Relaxed structures from a DFT study of Mo substituting for Ti at the (011) twin boundary in C54 TiSi2

They can include metastable forms and reference structures, such as a clean host or a free molecule. Learned potentials proposed many of the starting structures, and made any amorphous part.

A slab (MoSi128Ti63), relaxed in r2SCAN with the first 40 atoms held:
192
Lattice="9.5577 5.9227 0 -9.5577 5.9227 0 0 0 36.36" pbc="T T F"
Si 0.636 0.672 14.702
Si -5.349 3.63 14.705
Si -0.57 3.63 14.705
Si 4.209 3.63 14.705
Si -4.143 6.595 14.702
Si 0.636 6.595 14.702
Si 5.415 6.595 14.702
Si -0.57 9.553 14.705
Si -2.964 2.669 15.547
Si 1.815 2.669 15.547
Si -6.527 5.633 15.548
Si -1.748 5.633 15.548
Si 3.031 5.633 15.548
Si 7.81 5.633 15.548
Si -2.964 8.592 15.547
Si 1.815 8.592 15.547
Ti -0.604 1.732 16.701
Ti -4.108 4.691 16.7
Ti 0.671 4.692 16.7
Ti 5.45 4.691 16.7
Ti -5.383 7.656 16.701
Ti -0.604 7.655 16.701
Ti 4.175 7.655 16.701
Ti 0.671 10.614 16.7
Si -2.963 2.673 17.856
Si 1.816 2.673 17.856
Si -6.526 5.635 17.856
Si -1.747 5.635 17.856
Si 3.032 5.635 17.856
Si 7.811 5.635 17.856
Si -2.963 8.596 17.856
Si 1.816 8.596 17.856
Si 0.637 0.671 18.694
Si -5.348 3.632 18.695
Si -0.569 3.632 18.695
Si 4.21 3.632 18.695
Si -4.142 6.594 18.694
Si 0.637 6.594 18.694
Si 5.416 6.594 18.694
Si -0.569 9.555 18.695
Si -0.268 3.094 6.487
Si -0.206 9.006 6.494
Si 4.452 9.073 6.463
Si 4.667 2.903 6.576
Si 4.125 5.231 6.909
Si -0.668 5.352 6.905
Si -0.638 11.269 6.9
Si -5.448 5.379 6.95
Ti -2.964 4.31 7.738
Ti 6.619 4.275 7.734
Ti 1.835 10.217 7.741
Ti -1.769 1.402 7.809
Ti 1.816 4.236 7.768
Ti 3.032 7.299 7.783
Ti -1.781 7.354 7.791
Mo -6.485 7.331 7.956
Si 0.697 0.453 8.691
Si 0.677 6.333 8.716
Si 5.448 6.317 8.717
Si -4.119 6.385 8.722
Si -5.346 3.4 8.802
Si -0.575 3.404 8.812
Si 4.235 3.42 8.833
Si -0.545 9.318 8.812
Si -2.974 2.448 9.716
Si -6.524 5.357 9.742
Si -1.732 5.367 9.713
Si 3.046 5.355 9.729
Si 7.841 5.351 9.725
Si -2.956 8.371 9.737
Si 1.815 8.356 9.701
Si 1.783 2.424 9.793
Ti -0.565 1.477 10.694
Ti -4.141 4.488 10.714
Ti 0.641 4.48 10.723
Ti 5.43 4.471 10.74
Ti -5.349 7.396 10.722
Ti -0.563 7.399 10.698
Ti 4.212 7.399 10.684
Ti 0.651 10.389 10.722
Si -1.759 3.531 11.675
Si 3.03 3.526 11.697
Si -7.737 6.5 11.682
Si -2.943 6.508 11.674
Si 1.832 6.509 11.669
Si 6.612 6.509 11.661
Si -1.747 9.449 11.687
Si 3.021 9.434 11.689
Si 0.614 2.519 12.719
Si -5.334 5.471 12.732
Si -0.556 5.479 12.723
Si 4.223 5.486 12.722
Si -4.153 8.436 12.728
Si 0.622 8.434 12.72
Si 5.397 8.443 12.71
Si -0.554 11.404 12.719
Ti -1.751 1.596 13.667
Ti -2.966 4.552 13.672
Ti 1.812 4.553 13.673
Ti 6.593 4.554 13.67
Ti -6.528 7.513 13.678
Ti -1.745 7.515 13.673
Ti 3.029 7.516 13.671
Ti 1.813 10.475 13.671
Ti -1.744 1.595 19.729
Ti -2.966 4.557 19.727
Ti 1.813 4.557 19.727
Ti 6.591 4.557 19.727
Ti -6.523 7.518 19.729
Ti -1.744 7.518 19.729
Ti 3.035 7.518 19.729
Ti 1.813 10.479 19.727
Si 0.624 2.529 20.684
Si -5.334 5.488 20.682
Si -0.555 5.488 20.682
Si 4.223 5.488 20.682
Si -4.155 8.452 20.683
Si 0.624 8.452 20.683
Si 5.402 8.452 20.683
Si -0.555 11.411 20.682
Si -1.756 3.541 21.725
Si 3.023 3.541 21.725
Si -7.737 6.497 21.722
Si -2.958 6.497 21.722
Si 1.821 6.497 21.721
Si 6.6 6.497 21.722
Si -1.756 9.463 21.724
Si 3.023 9.464 21.725
Ti -0.562 1.498 22.678
Ti -4.153 4.46 22.681
Ti 0.626 4.46 22.681
Ti 5.405 4.46 22.681
Ti -5.341 7.421 22.678
Ti -0.562 7.421 22.678
Ti 4.217 7.421 22.679
Ti 0.626 10.383 22.681
Si -2.954 2.422 23.635
Si 1.825 2.422 23.635
Si -6.539 5.382 23.639
Si -1.76 5.382 23.639
Si 3.019 5.382 23.639
Si 7.798 5.383 23.64
Si -2.954 8.345 23.635
Si 1.825 8.345 23.635
Si 0.633 0.457 24.668
Si -5.336 3.437 24.684
Si -0.557 3.437 24.684
Si 4.222 3.437 24.684
Si -4.146 6.38 24.668
Si 0.633 6.38 24.668
Si 5.412 6.38 24.668
Si -0.557 9.36 24.684
Ti -1.743 1.41 25.631
Ti -6.522 7.333 25.631
Ti -1.743 7.333 25.631
Ti 3.036 7.333 25.631
Ti -2.956 4.34 25.655
Ti 1.823 4.34 25.655
Ti 6.602 4.34 25.655
Ti 1.823 10.263 25.655
Si 0.664 2.295 26.634
Si -5.356 5.305 26.633
Si -0.577 5.305 26.633
Si 4.202 5.305 26.633
Si -4.115 8.218 26.634
Si 0.664 8.218 26.634
Si 5.443 8.218 26.634
Si -0.577 11.228 26.633
Si -7.724 6.259 27.54
Si -2.945 6.259 27.54
Si 1.834 6.26 27.54
Si 6.613 6.26 27.54
Si -1.722 3.276 27.625
Si 3.057 3.276 27.625
Si -1.722 9.198 27.625
Si 3.057 9.198 27.624
Ti -0.564 1.226 28.612
Ti -4.159 4.275 28.558
Ti 0.62 4.275 28.558
Ti 5.399 4.275 28.558
Ti -5.343 7.148 28.612
Ti -0.564 7.148 28.612
Ti 4.215 7.148 28.612
Ti 0.62 10.197 28.558
Si -3.042 2.279 29.453
Si 1.737 2.278 29.453
Si -3.042 8.201 29.453
Si 1.737 8.201 29.453
Si -7.384 5.94 29.86
Si -2.605 5.939 29.86
Si 2.173 5.94 29.86
Si 6.952 5.94 29.86
